Relaxed structures: amorphous SiO2/HfO2 with an oxide layer of 50% Th and 50% Ti

Each slab has the added oxide between SiO2 below and HfO2 above. Learned potentials melted, quenched and relaxed it. DFT then relaxed only its middle, for up to 12 steps.

A slab (Hf24O112Si24Th4Ti4), relaxed in r2SCAN:
168
Lattice="10.5 0 0 0 10.5 0 0 0 29" pbc="T T F"
O 4.976 3.59 5.173
O 7.311 4.863 5.224
O 5.118 6.359 5.233
O 6.064 8.851 5.285
O 5.819 0.955 5.374
O 8.28 0.032 5.505
O 8.697 2.614 5.479
O 0.345 1.408 5.551
O 3.318 1.573 5.651
Si 5.746 4.946 5.689
Si 4.845 2.131 5.925
O 3.46 8.271 5.888
Si 6.719 10.214 5.91
Si 8.514 4.124 6.037
O 9.864 5.05 5.982
Si 5.002 7.804 5.963
Si 9.296 1.217 6.055
Si 1.825 1.175 6.229
O 1.703 10.051 6.234
O 1.164 7.209 6.44
Si 2.095 8.552 6.715
Si 0.31 5.913 7.014
O 5.679 4.941 7.322
O 5.481 2.404 7.435
O 1.847 2.175 7.517
O 7.958 3.794 7.533
O 6.62 9.999 7.547
O 5.318 7.782 7.563
O 9.252 0.925 7.684
O 1.253 4.799 7.746
Si 6.4 3.652 8.006
O 9.771 6.56 8.039
O 2.117 8.838 8.313
Si 1.799 3.466 8.495
Si 5.643 9.071 8.496
O 8.858 8.914 8.713
O 4.357 10.012 8.814
Si 8.88 0.034 9
Si 9.419 7.49 9.297
O 3.081 3.783 9.424
Si 2.938 9.687 9.505
O 0.727 2.829 9.579
O 6.374 3.552 9.566
O 10.179 0.29 9.904
O 7.614 0.555 9.917
O 6.051 8.466 9.927
O 2.17 0.525 10.027
O 8.246 6.684 10.074
Si 0.782 1.382 10.299
O 0.232 7.552 10.279
O 2.138 5.758 10.809
O 3.565 9.011 10.923
Si 3.039 4.383 10.974
Si 6.125 3.714 11.13
O 4.649 4.377 11.34
Si 5.244 8.772 11.313
Si 0.8 6.499 11.415
Si 7.126 0.76 11.48
Si 8.328 5.969 11.521
O 7.287 4.712 11.657
O 9.938 5.538 11.729
O 0.368 1.736 11.842
O 6.379 2.214 11.754
O 5.948 10.172 11.826
O 2.28 3.58 12.132
O 8.452 0.64 12.427
O 5.18 7.616 12.39
O 0.365 9.752 12.609
O 7.914 6.907 12.732
Si 10.058 0.605 12.779
O 1.142 7.113 12.85
Th 2.479 9.336 13.441
O 2.63 1.294 13.583
Ti 1.486 2.713 13.598
Hf 6.1 6.327 13.806
O 5.25 4.546 14.145
O 10.477 1.254 14.228
O 10.289 3.686 14.328
Th 9.996 6.124 14.445
O 7.728 5.469 14.701
O 4.221 10.106 14.8
Th 4.576 2.422 14.87
O 3.326 7.714 14.86
O 2.417 3.493 14.98
O 9.273 7.976 15.103
O 5.952 7.648 15.246
O 1.256 9.075 15.239
Ti 9.578 2.416 15.6
O 8.71 0.659 15.836
O 6.058 1.229 15.79
O 7.942 3.196 15.834
O 1.439 5.901 15.931
Ti 4.731 8.794 15.91
Si 7.672 4.761 16.149
Ti 2.037 7.625 16.232
Hf 9.908 9.518 16.154
O 9.047 5.372 16.794
O 0.387 2.967 16.861
O 3.842 2.752 17.02
Hf 2.21 4.112 17.026
O 6.363 5.102 17
Hf 7.123 0.58 17.3
O 3.422 8.302 17.299
O 0.526 8.115 17.401
O 0.471 0.234 17.495
O 5.549 9.58 17.582
O 8.49 9.317 17.665
O 3.719 5.404 17.937
O 8.773 1.904 18.108
O 6.103 2.075 18.424
O 1.189 5.308 18.602
Hf 0.336 1.89 18.674
O 2.142 2.837 18.823
Hf 5.852 5.51 18.858
Hf 4.109 2.15 19.045
Th 9.41 5.587 18.99
Hf 0.869 9.277 19.013
O 2.526 10.414 18.976
O 7.306 7.002 19.133
Hf 4.04 9.151 19.139
O 7.395 4.328 19.422
Hf 8.048 8.845 19.522
O 7.403 0.214 19.611
Hf 2.781 5.985 19.568
O 2.246 7.85 19.59
Hf 7.715 2.325 19.676
O 4.728 7.154 19.806
O 9.897 7.749 19.838
O 10.292 0.299 19.934
O 4.763 0.396 19.935
O 9.939 3.516 19.859
O 4.728 3.942 19.875
O 3.52 2.115 21.52
O 8.771 2.111 21.519
O 3.522 5.608 21.514
O 8.77 5.613 21.514
O 3.52 9.124 21.512
O 8.768 9.123 21.51
O 0.795 2.113 21.718
O 6.046 2.11 21.708
O 0.792 5.61 21.711
O 6.044 5.606 21.715
O 0.793 9.115 21.708
O 6.042 9.11 21.712
Hf 4.927 0.36 22
Hf 10.177 0.363 22.003
Hf 4.927 3.857 22.005
Hf 10.179 3.86 22.006
Hf 4.933 7.358 22.002
Hf 10.18 7.363 21.998
Hf 2.264 2.111 23.105
Hf 7.51 2.107 23.101
Hf 2.265 5.61 23.097
Hf 7.515 5.607 23.1
Hf 2.264 9.115 23.095
Hf 7.515 9.112 23.097
O 1.111 0.36 23.529
O 3.553 0.363 23.474
O 6.36 0.36 23.526
O 8.802 0.36 23.475
O 1.114 3.864 23.532
O 3.555 3.862 23.478
O 6.363 3.856 23.53
O 8.803 3.862 23.474
O 1.118 7.363 23.52
O 3.557 7.364 23.467
O 6.368 7.358 23.526
O 8.807 7.364 23.467

A slab (Hf24O112Si24Th4Ti4), relaxed in r2SCAN:
168
Lattice="10.5 0 0 0 10.5 0 0 0 30" pbc="T T F"
O 4.485 0.013 5.025
O 4.401 7.62 5.088
O 4.502 2.638 5.571
Si 3.951 9.093 5.624
O 2.312 8.982 5.665
O 3.802 5.15 5.767
Si 5.057 1.201 6.022
O 6.688 1.162 6.187
O 2.048 3.235 6.399
Si 3.596 3.694 6.415
Si 4.222 6.594 6.368
O 0.42 6.954 6.802
Si 1.615 8.083 6.874
O 10.227 4.294 7.024
O 8.996 0.065 7.074
O 5.656 6.439 7.111
O 4.698 9.013 7.087
O 8.428 6.353 7.3
O 2.917 7.122 7.283
Si 7.608 0.792 7.503
O 4.47 0.941 7.539
Si 0.862 3.185 7.499
Si 9.959 5.845 7.541
O 0.477 1.61 7.682
O 0.916 9.347 7.675
Si 10.395 0.1 7.936
O 4.059 3.789 7.963
Si 6.963 6.134 8.003
Si 5.059 10.08 8.235
O 6.933 4.547 8.293
O 8.03 2.126 8.374
O 6.671 10.283 8.402
O 1.39 3.783 8.926
Si 7.661 3.453 9.214
O 10.27 6.036 9.157
Si 3.042 3.715 9.282
O 6.857 7.111 9.252
O 10.057 10.455 9.529
O 4.31 9.581 9.584
O 3.173 2.241 9.997
O 8.978 4.025 9.98
O 3.53 4.799 10.34
O 6.58 3.139 10.381
Si 9.666 5.404 10.532
O 1.754 9.339 10.534
Si 7.103 7.089 10.832
Si 3.35 9.427 10.873
Si 0.451 10.285 10.865
O 8.556 6.428 11.162
O 7.13 8.661 11.237
O 1.081 1.215 11.311
O 7.533 0.926 11.415
Si 2.633 1.681 11.409
O 5.983 6.299 11.616
O 3.532 0.317 11.732
Si 6.96 2.389 11.775
O 0.174 5.244 11.8
O 3.76 8.271 11.914
O 9.949 9.732 12.058
Ti 7.925 9.856 12.246
Th 4.544 4.789 12.3
O 5.574 2.556 12.576
O 8.09 3.182 12.587
O 3.001 2.525 12.699
O 2.451 4.947 13.019
Si 0.884 4.716 13.181
O 1.6 8.293 13.427
O 0.224 3.276 13.51
Si 3.228 8.235 13.49
O 6.634 10.452 13.621
O 8.318 8.718 13.744
Ti 10.415 8.794 13.965
Th 4.37 1.2 14.074
Ti 9.011 3.256 14.139
O 3.745 6.809 14.065
O 6.372 5.399 14.174
O 3.798 9.473 14.363
Hf 7.799 6.852 14.622
O 0.915 5.387 14.741
O 8.866 4.928 14.763
O 4.32 4.104 14.906
O 9.896 7.303 14.858
Si 6.894 9.73 15.085
O 0.2 10.099 15.1
O 6.562 2.851 15.171
Si 5.904 4.348 15.345
Hf 2.881 5.475 15.323
O 6.367 8.225 15.376
O 8.982 2.045 15.484
O 2.897 1.657 15.647
O 5.766 0.256 15.914
O 8.113 10.262 16.032
Hf 10.088 5.738 16.39
Ti 7.209 1.574 16.467
O 8.196 6.622 16.494
Hf 10.04 0.599 16.734
O 3.401 6.66 16.737
O 6.1 4.978 16.779
Si 2.594 1.898 17.192
O 1.355 4.907 17.264
Th 4.437 8.823 17.26
O 0.968 2.035 17.447
O 2.277 8.777 17.66
O 8.507 1.488 17.849
O 6.221 2.427 17.797
O 9.203 4.336 17.764
O 10.486 7.131 17.781
O 3.492 2.987 17.956
O 3.18 0.59 18.063
Hf 7.079 6.159 18.102
O 0.011 9.966 18.236
O 5.399 7.055 18.48
O 7.788 8.022 18.718
O 5.692 10.335 18.748
Hf 0.448 3.793 18.827
Th 2.136 6.689 18.753
Hf 4.721 1.709 19.084
Hf 7.832 3.061 19.09
Hf 9.631 8.379 19.165
O 3.716 8.447 19.488
Hf 2.186 9.897 19.528
O 7.147 4.848 19.574
O 9.586 2.794 20.036
O 0.388 5.476 19.963
O 3.644 5.527 20.214
O 6.684 1.816 20.291
O 1.665 3.216 20.337
O 1 8.353 20.252
Hf 6.992 10.131 20.294
O 8.944 9.956 20.427
Hf 5.055 7.012 20.56
O 4.426 2.876 20.671
O 3.66 0.356 20.759
O 1.09 0.502 20.883
O 6.496 8.425 21.14
O 9.226 7.474 21.187
Hf 3.024 4.141 21.609
Hf 0.307 2.277 21.691
O 3.796 7.726 21.792
Hf 10.408 5.904 22.048
O 6.178 6.112 22.082
Hf 10.281 9.315 22.056
O 6.45 0.247 22.233
Hf 5.634 2.332 22.197
O 1.905 5.618 22.378
Hf 2.809 0.527 22.613
O 9.999 3.951 22.659
Hf 7.671 7.57 22.694
O 9.957 0.783 22.756
O 2.057 2.455 22.785
O 4.691 4.079 22.887
O 1.523 9.582 22.916
O 7.479 2.658 22.951
O 0.437 7.493 23.164
Hf 2.528 7.651 23.168
O 8.613 9.249 23.312
O 4.525 1.269 23.437
O 8.735 5.992 23.4
Hf 5.565 9.834 23.85
Hf 8.247 0.908 23.871
Hf 5.332 5.792 23.91
O 3.645 9.383 23.868
O 6.13 7.862 24.02
Hf 8.371 4.035 24.085
O 3.578 6.523 24.412
O 6.717 4.793 24.884
O 6.805 0.215 25.041
O 8.969 2.379 24.99

A slab (Hf24O112Si24Th4Ti4), relaxed in r2SCAN:
168
Lattice="10.5 0 0 0 10.5 0 0 0 29" pbc="T T F"
O 0.985 2.749 5.051
O 1.237 5.369 5.178
O 4.037 5.784 5.249
O 2.121 0.061 5.425
O 10.129 0.573 5.426
O 2.299 7.861 5.403
O 9.185 4.072 5.633
Si 0.334 4.105 5.748
O 6.572 4.59 5.737
Si 2.515 6.272 5.726
O 8.583 8.67 5.73
Si 1.067 1.28 5.76
O 7.373 2.01 5.813
O 6.233 7.219 5.797
Si 5.492 5.781 6.063
Si 7.741 3.559 6.264
Si 1.964 9.177 6.3
Si 9.562 9.841 6.338
O 6.373 9.893 6.27
Si 7.108 8.425 6.429
Si 7.122 0.737 6.828
O 0.416 9.106 6.85
O 1.441 1.63 7.329
O 0.587 4.054 7.349
O 2.531 6.176 7.343
O 8.574 0.166 7.355
O 5.068 5.57 7.623
O 2.905 9.26 7.626
O 7.752 3.458 7.92
O 3.155 3.699 7.893
O 7.347 8.009 7.989
O 6.284 1.317 8.084
Si 1.657 3.068 8.065
Si 3.575 5.255 8.178
Si 7.172 2.379 8.964
Si 2.556 9.532 9.151
O 8.517 1.679 9.491
Si 7.441 7.715 9.608
O 1.432 2.947 9.67
O 3.272 5.697 9.71
O 2.177 8.112 9.711
O 2.595 0.383 9.831
O 9.002 7.588 10.046
O 6.296 2.97 10.192
O 6.703 6.426 10.277
O 6.785 9.011 10.326
O 0.679 6.203 10.447
Si 2.208 6.676 10.454
O 5.326 0.586 10.646
O 10.409 0.43 10.841
Si 9.163 1.44 10.922
O 3.822 2.768 10.933
Si 5.252 2.118 11.132
Si 2.21 2.874 11.103
Si 9.856 6.798 11.186
Si 5.709 9.663 11.307
O 4.362 8.793 11.361
O 9.527 2.875 11.584
O 8.975 5.47 11.661
O 8.032 0.765 11.827
O 1.984 4.29 11.883
Ti 6.631 5.674 12
O 2.733 7.002 11.982
Si 0.943 0.303 12.098
O 1.748 1.707 12.136
O 1.832 9.456 12.078
O 4.944 5.155 12.198
Si 3.154 8.571 12.434
Si 9.029 4.073 12.54
O 10.163 7.643 12.497
O 5.809 2.004 12.688
O 7.429 4.077 12.901
O 6.211 9.92 12.861
Si 6.978 0.849 13.016
Ti 3.284 4.977 12.996
O 6.732 6.828 13.342
O 0.029 0.168 13.45
O 9.871 3.908 13.902
O 3.532 8.907 13.921
O 3.622 3.5 13.968
O 7.658 1.324 14.371
O 2.777 6.022 14.398
Th 0.035 8.444 14.599
Th 6.443 3.277 15.117
Ti 6.781 6.866 15.224
Th 10.119 1.502 15.33
O 8.169 8.057 15.298
O 1.897 1.079 15.351
O 0.283 6.436 15.379
O 5.439 5.234 15.454
O 7.905 5.381 15.497
Hf 2.918 2.691 15.632
Hf 9.822 4.862 15.739
O 5.081 7.693 15.743
O 4.719 1.775 15.759
Th 4.182 9.877 15.935
Hf 3.772 6.173 16.034
O 0.957 3.483 16.091
O 1.799 8.846 16.1
O 9.584 10.032 16.095
O 8.495 3.027 16.206
O 6.252 9.995 16.699
O 3.444 4.333 17.021
Hf 7.923 9.124 17.137
O 6.299 3.186 17.632
O 7.082 7.287 17.607
O 2.955 7.029 17.738
O 10.101 2.008 17.904
O 2.844 2.176 17.85
O 9.937 4.696 17.872
O 10.23 7.634 17.915
Hf 1.561 8.581 18.039
O 3.39 9.879 18.149
Hf 1.154 3.387 18.22
Ti 4.623 3.338 18.343
Hf 8.258 3.329 18.28
O 8.572 10.049 18.777
O 4.83 4.939 19.196
O 1.099 10.204 19.205
O 7.945 5.001 19.27
Hf 2.886 0.847 19.428
O 1.502 4.944 19.372
Hf 10.008 6.312 19.353
Hf 6.612 6.52 19.401
Hf 9.865 0.743 19.505
Hf 3.162 6.167 19.546
O 4.514 2.184 19.77
O 1.294 2.185 19.913
O 8.458 2.251 19.902
O 1.399 7.433 19.899
O 4.796 7.401 19.941
O 8.372 7.403 19.986
O 3.051 0.989 21.58
O 6.56 0.992 21.578
O 10.061 0.992 21.573
O 3.048 6.24 21.582
O 6.558 6.245 21.578
O 10.055 6.245 21.584
O 3.053 3.513 21.78
O 6.556 3.517 21.77
O 10.054 3.519 21.771
O 3.063 8.766 21.777
O 6.563 8.769 21.768
O 10.066 8.767 21.776
Hf 1.302 2.398 22.063
Hf 4.806 2.401 22.065
Hf 8.307 2.401 22.059
Hf 1.312 7.649 22.07
Hf 4.812 7.652 22.063
Hf 8.312 7.652 22.064
Hf 3.054 4.984 23.165
Hf 6.557 4.986 23.159
Hf 10.055 4.985 23.165
Hf 3.064 10.234 23.165
Hf 6.565 10.234 23.16
Hf 10.065 10.237 23.161
O 1.307 1.023 23.534
O 4.809 1.025 23.533
O 8.316 1.025 23.529
O 1.306 6.274 23.542
O 4.805 6.276 23.531
O 8.303 6.277 23.537
O 1.3 3.832 23.592
O 4.808 3.836 23.59
O 8.304 3.835 23.588
O 1.317 9.082 23.597
O 4.819 9.084 23.592
O 8.312 9.085 23.59

A slab (Hf24O112Si24Th4Ti4), relaxed in r2SCAN:
168
Lattice="10.5 0 0 0 10.5 0 0 0 29" pbc="T T F"
O 3.092 10.142 5.048
O 5.09 1.649 5.065
O 2.459 2.173 5.081
O 7.808 2.2 5.33
O 2.63 7.328 5.355
Si 3.602 1.123 5.551
O 10.441 2.784 5.645
O 6.095 4.151 5.592
O 2.141 4.635 5.739
O 9.418 0.23 5.809
Si 6.279 2.517 5.782
O 0.182 6.115 5.801
Si 3.26 8.761 5.898
Si 1.507 3.139 5.978
Si 9.194 1.832 6.107
Si 1.749 6.162 6.131
O 4.846 8.746 6.122
O 8.343 5.433 6.238
O 9.32 8.074 6.365
O 6.265 6.781 6.537
Si 6.777 5.261 6.582
Si 9.443 6.507 6.737
O 7.219 9.412 6.66
Si 8.832 9.543 6.761
Si 6.088 8.315 7.028
O 3.617 1.126 7.181
O 6.202 2.205 7.381
O 2.619 8.9 7.376
O 1.699 2.822 7.572
O 8.988 1.961 7.732
O 1.749 6.509 7.738
O 6.53 4.688 8.082
Si 3.077 2.262 8.209
O 4.138 3.494 8.309
O 9.324 9.931 8.26
O 9.465 6.393 8.368
Si 5.746 3.326 8.459
Si 2.61 7.685 8.45
O 5.972 8.357 8.66
O 3.969 6.852 8.764
Si 9.236 0.89 8.936
O 2.882 1.39 9.546
O 0.134 1.067 9.725
Si 5.049 7.604 9.739
O 1.784 8.339 9.7
O 7.979 0.946 9.93
Si 9.604 5.958 9.908
O 6.191 2.866 9.951
O 10.393 4.55 10.016
Si 1.519 1.351 10.473
O 8.156 5.771 10.589
O 4.333 8.772 10.603
O 5.719 6.565 10.73
Si 6.807 1.629 10.799
O 10.439 6.984 10.802
O 1.493 2.815 11.069
O 5.573 0.617 11.175
Si 1.048 8.092 11.162
Ti 3.884 10.334 11.345
Si 0.405 3.935 11.424
O 2.064 0.257 11.51
Si 6.981 6.086 11.634
O 0.018 9.207 11.883
O 9.643 3.289 12.186
O 2.256 7.815 12.186
O 7.435 1.77 12.299
O 6.529 4.776 12.45
O 1.211 4.973 12.356
O 7.375 7.23 12.693
O 5.071 2.618 12.925
O 4.031 10.221 13.127
Si 10.453 9.786 13.394
Ti 8.912 2.256 13.485
Si 5.47 4.062 13.471
Hf 5.872 0.807 13.636
O 10.283 0.932 13.586
O 4.139 5.068 13.639
O 2.304 2.871 13.756
Ti 2.311 4.649 13.769
O 1.369 9.505 14.132
Th 3.209 8.066 14.2
O 6.252 9.32 14.312
O 9.199 9.253 14.301
O 1.744 6.432 14.472
Hf 7.622 7.936 14.49
O 7.634 1.14 14.696
O 9.183 6.314 14.818
O 9.036 3.374 14.865
O 6.291 3.9 14.897
Th 2.257 1.067 14.972
O 4.786 1.403 15.187
O 1.516 4.409 15.666
Ti 0.288 6.104 15.705
O 6.731 6.552 15.709
Hf 8.049 4.864 15.832
O 3.309 9.805 15.809
Hf 8.696 0.169 16.128
O 4.011 7.434 16.398
O 0.127 0.103 16.559
O 0.638 7.588 16.555
O 4.074 4.534 16.689
O 2.809 2.347 16.776
Si 2.542 3.935 16.816
Th 5.53 2.538 16.909
O 8.192 8.915 16.879
O 9.736 5.133 17.047
Hf 5.332 6.113 17.175
O 6.746 4.551 17.401
O 7.928 1.431 17.511
Hf 4.027 9.217 17.549
O 5.215 0.411 17.831
Hf 0.349 9.011 17.899
O 5.862 8.021 18.104
O 1.977 4.483 18.216
O 2.2 9.203 18.338
O 9.72 7.439 18.91
Hf 7.976 8.434 18.932
O 4.466 5.956 19.129
O 9.417 10.032 19.075
O 4.476 2.668 19.218
Hf 8.619 1.417 19.406
O 9.628 3.041 19.417
Th 10.475 5.062 19.394
Hf 5.265 0.838 19.833
O 4.314 9.463 19.782
Hf 3.251 4.248 19.879
Hf 5.173 7.614 19.976
O 6.918 2.119 20.087
O 7.062 6.877 20.073
O 6.952 9.81 20.156
O 1.921 2.958 20.331
O 1.871 5.91 20.279
O 0.398 0.985 21.875
O 5.647 0.979 21.887
O 0.393 4.48 21.875
O 5.643 4.474 21.889
O 0.395 7.982 21.877
O 5.644 7.97 21.888
O 2.927 0.979 22.071
O 8.175 0.977 22.081
O 2.923 4.483 22.073
O 8.17 4.474 22.089
O 2.924 7.982 22.073
O 8.173 7.977 22.084
Hf 1.809 2.73 22.354
Hf 7.058 2.725 22.375
Hf 1.808 6.231 22.357
Hf 7.058 6.226 22.375
Hf 1.81 9.731 22.357
Hf 7.061 9.727 22.371
Hf 4.393 0.978 23.468
Hf 9.65 0.978 23.466
Hf 4.391 4.479 23.469
Hf 9.65 4.476 23.467
Hf 4.392 7.978 23.469
Hf 9.648 7.978 23.467
O 0.446 2.731 23.833
O 5.688 2.725 23.848
O 0.444 6.229 23.834
O 5.689 6.223 23.848
O 0.444 9.733 23.832
O 5.688 9.727 23.838
O 3.246 2.73 23.884
O 8.503 2.724 23.901
O 3.246 6.232 23.888
O 8.504 6.229 23.897
O 3.245 9.729 23.891
O 8.502 9.729 23.897

A slab (Hf24O112Si24Th4Ti4), relaxed in r2SCAN:
168
Lattice="10.5 0 0 0 10.5 0 0 0 29" pbc="T T F"
O 4.387 8.602 5.041
O 2.157 7.042 5.181
O 7.006 9.18 5.206
O 1.742 9.541 5.259
O 4.971 0.527 5.451
O 9.665 8.575 5.468
Si 2.89 8.423 5.616
Si 5.517 9.542 5.758
O 5.868 2.868 5.896
O 2.182 4.626 5.92
O 10.315 5.756 5.861
O 10.125 0.453 5.989
O 7.888 6.806 5.965
Si 8.16 8.385 6.04
O 8.047 4.34 6.065
Si 0.329 9.527 6.078
O 3.144 2.26 6.204
Si 1.388 6 6.158
Si 4.702 1.822 6.362
O 0.4 2.81 6.379
Si 8.85 5.644 6.529
Si 1.938 3.24 6.683
Si 7.188 3.207 6.787
O 8.286 2.009 6.943
Si 9.874 1.693 6.96
O 3.113 8.473 7.233
O 5.635 9.435 7.371
O 8.072 8.752 7.634
O 0.643 9.047 7.616
O 1.496 6.551 7.69
O 4.987 1.571 7.955
O 8.966 5.626 8.153
Si 1.843 8.073 8.158
O 1.97 3.516 8.268
O 6.578 3.609 8.257
O 10.328 1.296 8.445
Si 6.776 9.222 8.498
Si 5.476 2.699 9.019
O 7.281 0.062 9.269
O 4.177 3.515 9.497
Si 2.654 3.041 9.623
O 6.11 8.271 9.621
Si 9.145 5.341 9.745
O 2.231 8.272 9.666
O 2.177 1.491 9.808
Si 0.554 1.172 9.899
O 8.536 3.878 10.146
O 0.231 5.342 10.182
O 5.936 2.007 10.372
O 8.44 6.493 10.607
Si 6.869 0.74 10.686
O 0.359 10.296 10.686
O 10.47 2.337 10.858
O 2.174 3.722 11.032
O 2.567 6.181 11.235
Si 2.61 7.792 11.158
Si 5.695 8.579 11.173
Si 8.979 2.805 11.29
Si 1.365 5.121 11.301
O 8.139 1.423 11.409
O 4.129 8.275 11.432
O 6.037 10.138 11.516
O 9.145 8.733 11.776
Si 8.266 7.368 11.974
O 1.244 8.185 11.973
Si 0.109 9.414 12.033
O 6.669 7.683 12.088
O 9.026 3.576 12.698
O 2.956 0.137 12.803
O 0.764 5.025 12.814
Th 2.847 2.279 13.258
O 4.943 2.871 13.263
O 8.779 6.631 13.297
O 0.325 9.913 13.536
Si 10.25 3.959 13.7
O 0.641 2.629 13.916
O 2.984 7.854 13.992
O 4.808 5.868 14.232
Ti 2.817 9.684 14.344
Th 0.633 7.226 14.523
Hf 5.277 4.006 14.784
O 3.13 3.967 14.906
O 9.854 4.821 14.987
Ti 4.71 7.476 14.958
O 7.155 4.697 15.118
O 6.585 7.708 15.064
O 4.505 9.606 15.143
Ti 7.947 6.598 15.152
O 2.711 0.98 15.252
O 9.386 7.761 15.581
O 1.517 9.054 15.774
Th 0.325 1.037 15.981
O 8.949 2.143 15.964
O 5.028 2.575 16.248
O 1.617 6.156 16.269
Ti 2.314 4.369 16.498
Hf 4.4 0.612 16.583
O 1.319 2.986 16.631
Hf 8.473 3.929 16.607
O 4.325 7.222 16.689
O 8.141 6.127 16.981
O 6.024 0.849 17.779
O 9.914 4.209 17.872
O 3.604 4.284 17.916
Th 1.881 7.955 17.907
O 3.772 9.524 17.93
O 0.597 0.426 18.013
O 6.941 3.724 18.067
O 6.98 8.993 18.073
O 3.457 1.496 18.224
Hf 5.149 2.73 18.436
Hf 8.424 7.58 18.407
Hf 5.219 7.954 18.385
O 10.23 8.462 18.357
O 1.382 6.05 19.101
O 6.503 6.635 19.054
O 3.683 7.019 19.286
O 8.681 0.925 19.414
Hf 6.955 0.049 19.549
Hf 10.215 10.158 19.613
Hf 3.627 0.098 19.727
Hf 10.407 4.713 19.656
Hf 7.171 4.897 19.749
Hf 3.171 5.143 19.719
O 8.898 6.148 19.706
O 1.798 9.455 20.031
O 5.289 1.365 20.059
O 5.144 4.118 20.072
O 5.158 9.214 20.101
O 1.698 3.78 20.22
O 8.523 8.988 20.173
O 8.692 3.694 20.278
O 3.425 5.05 21.831
O 6.927 5.046 21.83
O 10.425 5.049 21.829
O 3.432 10.295 21.826
O 6.926 10.298 21.828
O 10.433 10.3 21.825
O 3.428 2.521 22.016
O 6.923 2.521 22.021
O 10.426 2.523 22.023
O 3.426 7.77 22.026
O 6.93 7.768 22.018
O 10.422 7.772 22.024
Hf 1.677 3.639 22.309
Hf 5.175 3.64 22.311
Hf 8.674 3.638 22.311
Hf 1.675 8.886 22.309
Hf 5.179 8.886 22.31
Hf 8.675 8.888 22.309
Hf 3.428 1.051 23.407
Hf 6.925 1.053 23.412
Hf 10.427 1.051 23.409
Hf 3.423 6.3 23.416
Hf 6.926 6.302 23.413
Hf 10.421 6.301 23.415
O 1.68 2.197 23.833
O 5.174 2.201 23.839
O 8.674 2.201 23.838
O 1.673 5.005 23.785
O 5.173 5.008 23.786
O 8.674 5.008 23.785
O 1.67 7.447 23.839
O 5.179 7.449 23.837
O 8.672 7.453 23.844
O 1.68 10.255 23.78
O 5.179 10.258 23.782
O 8.68 10.261 23.777
